Relaxed structures from a DFT study of a neutral Ga atom on Al's site in clean AlN(11-20)

They can include metastable forms, forms that only their symmetry keeps from distorting, and reference structures, such as a clean host or a free molecule. Many lattices were held, and may come from another functional. Learned potentials proposed many of the starting structures, and made any amorphous part.

A slab (63 Al, 1 Ga, 16 H and 64 N atoms), relaxed in r2SCAN+rVV10 with the first 32 atoms held:
144
Lattice="10.7519 0 0 0 9.9456 0 0 0 25" pbc="T T F"
H 1.041 1.994 6
H 6.417 1.994 6
H 4.335 4.48 6
H 9.71 4.48 6
H 1.041 6.966 6
H 6.417 6.966 6
H 4.335 9.453 6
H 9.71 9.453 6
H 4.064 2.213 6.469
H 9.44 2.213 6.469
H 1.312 4.699 6.469
H 6.688 4.699 6.469
H 4.064 7.186 6.469
H 9.44 7.186 6.469
H 1.312 9.672 6.469
H 6.688 9.672 6.469
Al 3.584 0 7.3
Al 8.96 0 7.3
N 3.584 1.898 7.3
N 8.96 1.898 7.3
Al 1.792 2.486 7.3
Al 7.168 2.486 7.3
N 1.792 4.385 7.3
N 7.168 4.385 7.3
Al 3.584 4.973 7.3
Al 8.96 4.973 7.3
N 3.584 6.871 7.3
N 8.96 6.871 7.3
Al 1.792 7.459 7.3
Al 7.168 7.459 7.3
N 1.792 9.357 7.3
N 7.168 9.357 7.3
Al 0.871 0.021 8.841
Al 6.247 0.021 8.841
Al 4.505 2.508 8.841
Al 9.88 2.508 8.841
Al 0.871 4.994 8.841
Al 6.247 4.994 8.841
Al 4.504 7.48 8.842
Al 9.88 7.48 8.842
N 0.911 1.91 8.863
N 6.287 1.91 8.863
N 4.465 4.396 8.864
N 9.841 4.396 8.863
N 0.911 6.883 8.864
N 6.287 6.883 8.864
N 4.465 9.369 8.863
N 9.841 9.369 8.863
Al 3.576 0.013 10.404
Al 8.952 0.013 10.404
N 3.59 1.911 10.387
N 8.966 1.911 10.387
Al 1.799 2.5 10.404
Al 7.175 2.499 10.404
N 1.786 4.397 10.387
N 7.161 4.397 10.387
Al 3.576 4.986 10.405
Al 8.952 4.986 10.404
N 3.59 6.883 10.388
N 8.966 6.883 10.388
Al 1.799 7.472 10.405
Al 7.175 7.472 10.405
N 1.786 9.37 10.387
N 7.161 9.369 10.387
Al 0.892 0.012 11.943
Al 6.268 0.012 11.943
Al 4.483 2.498 11.943
Al 9.859 2.498 11.943
Al 0.893 4.984 11.943
Al 6.268 4.985 11.943
Al 4.483 7.471 11.945
Al 9.859 7.471 11.944
N 0.899 1.91 11.951
N 6.275 1.91 11.951
N 4.477 4.397 11.953
N 9.853 4.396 11.952
N 0.899 6.883 11.952
N 6.275 6.883 11.954
N 4.477 9.369 11.952
N 9.852 9.369 11.952
Al 3.582 0.013 13.503
Al 8.957 0.012 13.503
N 3.585 1.911 13.495
N 8.96 1.91 13.495
Al 1.794 2.499 13.503
Al 7.169 2.499 13.503
N 1.792 4.397 13.495
N 7.166 4.397 13.494
Al 3.583 4.985 13.506
Al 8.958 4.985 13.504
N 3.586 6.883 13.498
N 8.961 6.883 13.497
Al 1.794 7.472 13.504
Al 7.17 7.471 13.506
N 1.791 9.369 13.495
N 7.166 9.368 13.495
Al 0.889 0.014 15.035
Al 6.265 0.016 15.034
Al 4.486 2.502 15.037
Al 9.861 2.501 15.037
Al 0.89 4.987 15.035
Al 6.267 4.988 15.036
Al 4.486 7.474 15.04
Al 9.861 7.473 15.038
N 0.904 1.915 15.054
N 6.28 1.914 15.052
N 4.471 4.404 15.062
N 9.848 4.402 15.054
N 0.906 6.888 15.056
N 6.282 6.888 15.062
N 4.47 9.374 15.056
N 9.846 9.373 15.055
Al 3.567 0.014 16.643
Al 8.948 0.009 16.649
N 3.582 1.906 16.602
N 8.963 1.903 16.607
Al 1.803 2.496 16.647
Al 7.182 2.49 16.647
N 1.789 4.391 16.604
N 7.183 4.379 16.582
Al 8.953 4.981 16.65
N 3.587 6.878 16.614
N 8.96 6.877 16.611
Al 1.804 7.468 16.649
Al 7.184 7.476 16.649
N 1.79 9.363 16.605
N 7.167 9.368 16.605
Al 3.565 4.981 16.65
Al 0.736 0.114 17.964
Al 6.111 0.114 17.964
Al 4.633 2.589 17.971
Al 10.016 2.601 17.966
Al 0.741 5.086 17.968
Ga 6.105 5.098 18.003
Al 4.622 7.593 17.974
Al 10.015 7.572 17.969
N 0.898 1.88 18.137
N 6.27 1.881 18.133
N 9.859 4.368 18.139
N 0.899 6.854 18.139
N 9.855 9.339 18.139
N 4.468 9.358 18.14
N 4.417 4.352 18.173
N 6.278 6.92 18.169

A slab (63 Al, 1 Ga, 16 H and 64 N atoms), relaxed in r2SCAN+rVV10 with the first 32 atoms held:
144
Lattice="10.7519 0 0 0 9.9456 0 0 0 25" pbc="T T F"
H 1.041 1.994 6
H 6.417 1.994 6
H 4.335 4.48 6
H 9.71 4.48 6
H 1.041 6.966 6
H 6.417 6.966 6
H 4.335 9.453 6
H 9.71 9.453 6
H 4.064 2.213 6.469
H 9.44 2.213 6.469
H 1.312 4.699 6.469
H 6.688 4.699 6.469
H 4.064 7.186 6.469
H 9.44 7.186 6.469
H 1.312 9.672 6.469
H 6.688 9.672 6.469
Al 3.584 0 7.3
Al 8.96 0 7.3
N 3.584 1.898 7.3
N 8.96 1.898 7.3
Al 1.792 2.486 7.3
Al 7.168 2.486 7.3
N 1.792 4.385 7.3
N 7.168 4.385 7.3
Al 3.584 4.973 7.3
Al 8.96 4.973 7.3
N 3.584 6.871 7.3
N 8.96 6.871 7.3
Al 1.792 7.459 7.3
Al 7.168 7.459 7.3
N 1.792 9.357 7.3
N 7.168 9.357 7.3
Al 0.871 0.021 8.842
Al 6.247 0.02 8.841
Al 4.505 2.507 8.841
Al 9.881 2.507 8.842
Al 0.871 4.993 8.842
Al 6.247 4.994 8.842
Al 4.505 7.48 8.841
Al 9.88 7.48 8.842
N 0.911 1.909 8.863
N 6.287 1.909 8.862
N 4.465 4.396 8.863
N 9.841 4.396 8.864
N 0.911 6.882 8.863
N 6.287 6.882 8.863
N 4.465 9.368 8.863
N 9.841 9.369 8.863
Al 3.577 0.012 10.405
Al 8.952 0.012 10.405
N 3.59 1.909 10.386
N 8.966 1.909 10.388
Al 1.799 2.498 10.405
Al 7.176 2.498 10.403
N 1.786 4.396 10.387
N 7.162 4.396 10.387
Al 3.577 4.985 10.405
Al 8.953 4.985 10.406
N 3.59 6.882 10.387
N 8.967 6.882 10.388
Al 1.799 7.471 10.405
Al 7.176 7.471 10.405
N 1.786 9.368 10.387
N 7.162 9.368 10.387
Al 0.892 0.009 11.944
Al 6.269 0.01 11.944
N 6.276 1.908 11.948
Al 4.484 2.495 11.943
Al 9.859 2.496 11.945
Al 0.892 4.982 11.944
Al 6.269 4.982 11.945
Al 4.484 7.469 11.944
Al 9.859 7.469 11.945
N 0.898 1.907 11.951
N 4.478 4.394 11.951
N 9.852 4.394 11.954
N 0.899 6.88 11.952
N 6.276 6.88 11.952
N 4.478 9.367 11.952
N 9.852 9.367 11.953
Al 3.582 0.009 13.504
Al 8.958 0.009 13.507
N 3.582 1.906 13.492
N 8.962 1.908 13.5
Al 1.794 2.495 13.502
Al 7.171 2.496 13.5
N 1.791 4.393 13.495
N 7.167 4.394 13.499
Al 3.582 4.981 13.503
Al 8.959 4.981 13.508
N 3.585 6.878 13.494
N 8.962 6.878 13.497
Al 1.794 7.467 13.504
Al 7.172 7.468 13.504
N 1.791 9.365 13.494
N 7.169 9.364 13.494
Al 0.892 0.009 15.037
Al 6.265 0.001 15.037
N 6.26 1.894 15.024
Al 4.48 2.498 15.033
Al 9.869 2.497 15.04
Al 0.893 4.982 15.038
Al 6.265 4.994 15.037
Al 4.484 7.469 15.036
Al 9.864 7.47 15.039
N 0.912 1.91 15.057
N 4.473 4.398 15.055
N 9.847 4.398 15.061
N 0.907 6.882 15.056
N 6.282 6.892 15.057
N 4.467 9.367 15.055
N 9.848 9.368 15.056
Al 3.571 0.005 16.648
N 3.594 1.901 16.609
N 9.009 1.883 16.619
N 1.795 4.384 16.607
N 7.168 4.444 16.617
Al 3.574 4.974 16.648
N 3.586 6.869 16.605
N 8.967 6.881 16.614
Al 1.808 7.463 16.648
N 1.792 9.359 16.606
N 7.167 9.364 16.613
Al 1.813 2.488 16.651
Ga 7.181 2.494 16.67
Al 8.957 4.987 16.656
Al 7.182 7.466 16.655
Al 8.953 9.94 16.656
Al 0.744 0.109 17.97
Al 6.108 0.093 17.982
Al 4.638 2.593 17.981
Al 10.038 2.598 17.981
Al 0.746 5.081 17.968
Al 6.105 5.104 17.982
Al 4.63 7.57 17.967
Al 10.026 7.569 17.973
N 0.918 1.876 18.149
N 4.482 4.363 18.139
N 9.863 4.364 18.144
N 0.907 6.848 18.141
N 4.466 9.334 18.141
N 9.864 9.333 18.148
N 6.258 1.855 18.221
N 6.27 6.869 18.152

A slab (63 Al, 1 Ga, 16 H and 64 N atoms), relaxed in r2SCAN+rVV10 with the first 32 atoms held:
144
Lattice="10.7519 0 0 0 9.9456 0 0 0 25" pbc="T T F"
H 1.041 1.994 6
H 6.417 1.994 6
H 4.335 4.48 6
H 9.71 4.48 6
H 1.041 6.966 6
H 6.417 6.966 6
H 4.335 9.453 6
H 9.71 9.453 6
H 4.064 2.213 6.469
H 9.44 2.213 6.469
H 1.312 4.699 6.469
H 6.688 4.699 6.469
H 4.064 7.186 6.469
H 9.44 7.186 6.469
H 1.312 9.672 6.469
H 6.688 9.672 6.469
Al 3.584 0 7.3
Al 8.96 0 7.3
N 3.584 1.898 7.3
N 8.96 1.898 7.3
Al 1.792 2.486 7.3
Al 7.168 2.486 7.3
N 1.792 4.385 7.3
N 7.168 4.385 7.3
Al 3.584 4.973 7.3
Al 8.96 4.973 7.3
N 3.584 6.871 7.3
N 8.96 6.871 7.3
Al 1.792 7.459 7.3
Al 7.168 7.459 7.3
N 1.792 9.357 7.3
N 7.168 9.357 7.3
Al 0.871 0.021 8.841
Al 6.247 0.021 8.841
Al 4.505 2.508 8.841
Al 9.88 2.508 8.842
Al 0.871 4.994 8.841
Al 6.247 4.995 8.839
Al 4.504 7.481 8.842
Al 9.88 7.481 8.842
N 0.91 1.91 8.864
N 6.286 1.91 8.863
N 4.465 4.397 8.863
N 9.841 4.397 8.863
N 0.911 6.883 8.864
N 6.286 6.883 8.864
N 4.465 9.37 8.864
N 9.841 9.369 8.864
Al 3.576 0.015 10.405
Al 8.952 0.014 10.405
N 3.59 1.912 10.388
N 8.966 1.912 10.389
Al 1.799 2.5 10.405
Al 7.175 2.501 10.404
N 1.786 4.398 10.387
N 7.161 4.398 10.383
Al 3.576 4.987 10.404
Al 8.952 4.986 10.404
N 3.591 6.884 10.388
N 8.966 6.884 10.388
Al 1.8 7.473 10.405
Al 7.175 7.473 10.404
N 1.786 9.371 10.388
N 7.161 9.37 10.388
Al 0.892 0.013 11.944
Al 6.267 0.015 11.942
Al 4.483 2.501 11.945
Al 9.859 2.5 11.945
Al 0.892 4.986 11.942
Al 6.267 4.988 11.936
Al 4.483 7.473 11.945
Al 9.859 7.472 11.944
N 0.899 1.911 11.952
N 6.273 1.911 11.951
N 4.476 4.4 11.954
N 9.855 4.398 11.95
N 0.899 6.884 11.952
N 6.276 6.886 11.955
N 4.476 9.37 11.953
N 9.852 9.37 11.953
Al 3.579 0.016 13.503
Al 8.961 0.016 13.506
N 3.582 1.911 13.494
N 8.965 1.911 13.499
Al 1.792 2.5 13.505
Al 7.171 2.492 13.504
N 1.783 4.398 13.495
N 7.188 4.383 13.461
Al 3.572 4.989 13.501
Al 8.965 4.988 13.503
N 3.584 6.886 13.498
N 8.96 6.886 13.498
Al 1.791 7.473 13.505
Al 7.174 7.488 13.5
N 1.788 9.371 13.497
N 7.168 9.382 13.495
Al 0.889 0.017 15.039
Al 6.266 0.017 15.042
Al 4.48 2.494 15.041
Al 9.86 2.503 15.042
Al 0.888 4.988 15.041
Ga 6.262 5.003 15.043
Al 4.476 7.491 15.039
Al 9.859 7.476 15.041
N 0.905 1.918 15.059
N 6.281 1.921 15.062
N 4.42 4.387 15.06
N 9.843 4.405 15.062
N 0.904 6.89 15.058
N 6.281 6.956 15.062
N 4.465 9.388 15.059
N 9.845 9.376 15.06
N 3.582 1.906 16.615
N 8.965 1.906 16.615
N 1.785 4.393 16.614
N 3.583 6.881 16.607
N 8.961 6.881 16.614
N 1.789 9.366 16.61
N 7.168 9.377 16.618
Al 3.567 0.013 16.655
Al 8.949 0.013 16.656
Al 1.804 2.497 16.654
Al 7.183 2.489 16.662
N 7.189 4.378 16.662
Al 3.561 4.985 16.658
Al 8.955 4.985 16.663
Al 1.803 7.47 16.651
Al 7.185 7.484 16.664
Al 0.737 0.115 17.97
Al 6.107 0.116 17.975
Al 4.638 2.605 17.969
Al 10.019 2.603 17.974
Al 0.74 5.09 17.976
Al 6.111 5.092 17.984
Al 4.636 7.575 17.966
Al 10.018 7.576 17.972
N 0.9 1.881 18.145
N 4.475 4.373 18.143
N 0.901 6.858 18.144
N 6.271 6.86 18.144
N 4.473 9.341 18.143
N 9.855 9.342 18.145
N 6.269 1.881 18.151
N 9.861 4.37 18.153

A slab (63 Al, 1 Ga, 16 H and 64 N atoms), relaxed in r2SCAN+rVV10 with the first 32 atoms held:
144
Lattice="10.7519 0 0 0 9.9456 0 0 0 25" pbc="T T F"
H 1.041 1.994 6
H 6.417 1.994 6
H 4.335 4.48 6
H 9.71 4.48 6
H 1.041 6.966 6
H 6.417 6.966 6
H 4.335 9.453 6
H 9.71 9.453 6
H 4.064 2.213 6.469
H 9.44 2.213 6.469
H 1.312 4.699 6.469
H 6.688 4.699 6.469
H 4.064 7.186 6.469
H 9.44 7.186 6.469
H 1.312 9.672 6.469
H 6.688 9.672 6.469
Al 3.584 0 7.3
Al 8.96 0 7.3
N 3.584 1.898 7.3
N 8.96 1.898 7.3
Al 1.792 2.486 7.3
Al 7.168 2.486 7.3
N 1.792 4.385 7.3
N 7.168 4.385 7.3
Al 3.584 4.973 7.3
Al 8.96 4.973 7.3
N 3.584 6.871 7.3
N 8.96 6.871 7.3
Al 1.792 7.459 7.3
Al 7.168 7.459 7.3
N 1.792 9.357 7.3
N 7.168 9.357 7.3
Al 0.871 0.021 8.842
Al 6.248 0.021 8.842
Al 4.504 2.507 8.841
Al 9.88 2.507 8.841
Al 0.871 4.994 8.842
Al 6.247 4.994 8.841
Al 4.504 7.48 8.842
Al 9.88 7.48 8.842
N 0.91 1.91 8.863
N 6.286 1.91 8.859
N 4.465 4.396 8.864
N 9.84 4.396 8.865
N 0.91 6.883 8.864
N 6.287 6.882 8.863
N 4.465 9.369 8.864
N 9.841 9.369 8.864
Al 3.575 0.013 10.406
Al 8.953 0.013 10.407
N 3.587 1.91 10.385
N 8.967 1.912 10.389
Al 1.799 2.499 10.403
Al 7.175 2.501 10.398
N 1.785 4.397 10.388
N 7.161 4.398 10.39
Al 3.575 4.986 10.405
Al 8.952 4.986 10.407
N 3.59 6.883 10.388
N 8.967 6.883 10.389
Al 1.799 7.472 10.406
Al 7.176 7.474 10.403
N 1.785 9.369 10.388
N 7.163 9.368 10.386
Al 0.893 0.011 11.946
Al 6.266 0.002 11.944
N 6.252 1.893 11.915
Al 4.474 2.499 11.942
Al 9.867 2.499 11.942
Al 0.894 4.983 11.947
Al 6.264 4.998 11.94
Al 4.479 7.472 11.946
Al 9.861 7.472 11.944
N 0.905 1.909 11.952
N 4.476 4.397 11.954
N 9.852 4.397 11.956
N 0.9 6.881 11.954
N 6.273 6.893 11.951
N 4.472 9.367 11.954
N 9.854 9.367 11.952
Al 3.581 0.011 13.509
Al 8.962 0.002 13.509
N 3.587 1.91 13.501
N 9.008 1.892 13.5
Al 1.794 2.496 13.509
Ga 7.167 2.508 13.512
N 1.79 4.394 13.499
N 7.165 4.459 13.5
Al 3.582 4.983 13.509
Al 8.966 4.997 13.509
N 3.585 6.88 13.499
N 8.966 6.891 13.5
Al 1.793 7.47 13.508
Al 7.169 7.47 13.509
N 1.789 9.368 13.499
N 7.166 9.371 13.501
Al 0.891 0.012 15.044
Al 6.263 0.002 15.049
Al 4.476 2.5 15.05
Al 9.869 2.499 15.049
Al 0.892 4.984 15.043
Al 4.481 7.472 15.043
Al 9.864 7.472 15.045
N 0.912 1.913 15.065
N 6.258 1.897 15.107
N 4.47 4.401 15.062
N 9.846 4.4 15.061
Al 6.261 5 15.051
N 0.907 6.885 15.062
N 6.279 6.897 15.066
N 4.465 9.37 15.062
N 9.848 9.37 15.065
N 3.582 1.901 16.621
N 8.961 1.903 16.615
N 1.79 4.387 16.615
N 7.165 4.389 16.615
N 3.585 6.873 16.615
N 8.961 6.874 16.614
N 1.79 9.36 16.615
N 7.167 9.359 16.62
Al 3.569 0.005 16.657
Al 8.946 0.005 16.657
Al 1.805 2.491 16.661
Al 7.182 2.493 16.671
Al 3.569 4.978 16.657
Al 8.946 4.978 16.655
Al 1.805 7.464 16.656
Al 7.182 7.466 16.661
Al 0.735 0.11 17.973
Al 6.112 0.111 17.977
Al 4.64 2.595 17.978
Al 10.015 2.597 17.976
Al 0.734 5.084 17.972
Al 6.111 5.083 17.976
Al 4.64 7.57 17.972
Al 10.016 7.57 17.973
N 0.896 1.877 18.149
N 4.478 4.363 18.146
N 9.853 4.364 18.145
N 6.274 6.849 18.149
N 0.897 6.85 18.146
N 4.478 9.336 18.145
N 9.853 9.336 18.147
N 6.275 1.878 18.162

A slab (63 Al, 1 Ga, 16 H and 64 N atoms), relaxed in r2SCAN+rVV10 with the first 32 atoms held:
144
Lattice="10.7519 0 0 0 9.9456 0 0 0 25" pbc="T T F"
H 1.041 1.994 6
H 6.417 1.994 6
H 4.335 4.48 6
H 9.71 4.48 6
H 1.041 6.966 6
H 6.417 6.966 6
H 4.335 9.453 6
H 9.71 9.453 6
H 4.064 2.213 6.469
H 9.44 2.213 6.469
H 1.312 4.699 6.469
H 6.688 4.699 6.469
H 4.064 7.186 6.469
H 9.44 7.186 6.469
H 1.312 9.672 6.469
H 6.688 9.672 6.469
Al 3.584 0 7.3
Al 8.96 0 7.3
N 3.584 1.898 7.3
N 8.96 1.898 7.3
Al 1.792 2.486 7.3
Al 7.168 2.486 7.3
N 1.792 4.385 7.3
N 7.168 4.385 7.3
Al 3.584 4.973 7.3
Al 8.96 4.973 7.3
N 3.584 6.871 7.3
N 8.96 6.871 7.3
Al 1.792 7.459 7.3
Al 7.168 7.459 7.3
N 1.792 9.357 7.3
N 7.168 9.357 7.3
Al 0.871 0.021 8.842
Al 6.246 0.023 8.84
Al 4.504 2.508 8.843
Al 9.881 2.508 8.842
Al 0.871 4.995 8.84
Al 6.246 4.996 8.835
Al 4.504 7.481 8.843
Al 9.881 7.481 8.841
N 0.911 1.909 8.864
N 6.285 1.908 8.862
N 4.464 4.398 8.866
N 9.845 4.397 8.861
N 0.911 6.883 8.864
N 6.287 6.885 8.866
N 4.464 9.369 8.865
N 9.841 9.369 8.864
N 7.185 4.382 10.349
Al 3.573 0.016 10.404
Al 8.956 0.016 10.406
N 3.588 1.91 10.387
N 8.971 1.91 10.39
Al 1.798 2.501 10.406
Al 7.177 2.491 10.404
N 1.779 4.398 10.388
Al 3.567 4.988 10.403
Al 8.961 4.988 10.402
N 3.589 6.886 10.391
N 8.966 6.886 10.39
Al 1.797 7.473 10.407
Al 7.179 7.488 10.4
N 1.783 9.37 10.39
N 7.163 9.381 10.387
Al 0.892 0.013 11.947
Al 6.268 0.014 11.948
Al 4.478 2.491 11.947
Al 9.859 2.5 11.947
Al 0.892 4.985 11.948
Ga 6.269 4.998 11.946
Al 4.474 7.487 11.947
Al 9.858 7.472 11.947
N 0.899 1.912 11.956
N 6.275 1.914 11.957
N 4.429 4.382 11.956
N 9.851 4.399 11.957
N 0.898 6.883 11.956
N 6.275 6.949 11.956
N 4.471 9.381 11.956
N 9.852 9.37 11.956
Al 3.579 0.015 13.511
Al 8.961 0.015 13.51
N 3.582 1.91 13.504
N 8.965 1.91 13.501
Al 1.792 2.5 13.51
Al 7.171 2.492 13.514
N 1.784 4.398 13.504
N 7.189 4.383 13.543
Al 3.573 4.988 13.515
Al 8.966 4.987 13.515
N 3.584 6.886 13.5
N 8.961 6.885 13.502
Al 1.792 7.473 13.509
Al 7.174 7.486 13.517
N 1.788 9.37 13.501
N 7.168 9.381 13.505
Al 0.89 0.015 15.043
Al 6.265 0.017 15.047
Al 4.485 2.503 15.043
Al 9.861 2.502 15.044
Al 0.89 4.989 15.047
Al 4.485 7.475 15.042
Al 9.861 7.475 15.044
N 0.905 1.916 15.063
N 6.279 1.915 15.067
N 4.469 4.405 15.063
N 9.849 4.403 15.068
Al 6.265 4.99 15.055
N 0.905 6.89 15.063
N 6.282 6.891 15.063
N 4.469 9.376 15.062
N 9.846 9.375 15.063
N 3.585 1.907 16.615
N 8.96 1.907 16.615
N 1.791 4.393 16.616
N 7.165 4.393 16.624
N 3.585 6.879 16.613
N 8.96 6.879 16.615
N 1.79 9.366 16.614
N 7.166 9.365 16.616
Al 3.57 0.011 16.655
Al 8.945 0.01 16.656
Al 1.805 2.496 16.656
Al 7.18 2.497 16.659
Al 3.57 4.983 16.658
Al 8.946 4.983 16.659
Al 1.805 7.47 16.655
Al 7.181 7.47 16.658
Al 0.736 0.116 17.972
Al 6.111 0.116 17.974
Al 4.639 2.602 17.973
Al 10.015 2.602 17.973
Al 0.736 5.088 17.974
Al 6.111 5.089 17.98
Al 4.638 7.576 17.972
Al 10.016 7.575 17.973
N 0.897 1.882 18.146
N 6.273 1.883 18.149
N 4.477 4.369 18.148
N 9.854 4.369 18.149
N 0.898 6.856 18.145
N 6.272 6.857 18.148
N 4.477 9.342 18.146
N 9.854 9.342 18.146
